Relaxed crystal structures

Ti3O4 (P1), relaxed in r2SCAN+U:
{"group": "P1", "cell": {"a": 4.123, "b": 5.227, "c": 7.997, "alpha": 78.35, "beta": 75.81, "gamma": 67.14}, "sites": [["Ti", "1a", 0, 0, 0], ["Ti", "1a", 0.0037, 0.4571, 0.5068], ["Ti", "1a", 0.2312, 0.8848, 0.6372], ["Ti", "1a", 0.2505, 0.3423, 0.137], ["Ti", "1a", 0.4835, 0.771, 0.2676], ["Ti", "1a", 0.753, 0.6046, 0.8631], ["O", "1a", 0.0159, 0.7227, 0.2482], ["O", "1a", 0.2325, 0.6213, 0.892], ["O", "1a", 0.2481, 0.1118, 0.379], ["O", "1a", 0.4643, 0.5409, 0.5024], ["O", "1a", 0.51, 0.969, 0.0085], ["O", "1a", 0.735, 0.3956, 0.1164], ["O", "1a", 0.7663, 0.8182, 0.6323], ["O", "1a", 0.995, 0.2315, 0.7592]]}

Ti5O7 (C2/m), relaxed in r2SCAN+U:
{"group": "C2/m", "cell": {"a": 21.894, "b": 4.088, "c": 3.031, "beta": 96.51}, "sites": [["Ti", "2a", 0, 0, 0], ["Ti", "4i", 0.2906, 0, 0.2758], ["Ti", "4i", 0.4218, 0, 0.4262], ["O", "2b", 0, 0.5, 0], ["O", "4i", 0.0631, 0, 0.5615], ["O", "4i", 0.2285, 0, 0.712], ["O", "4i", 0.3571, 0, 0.8763]]}
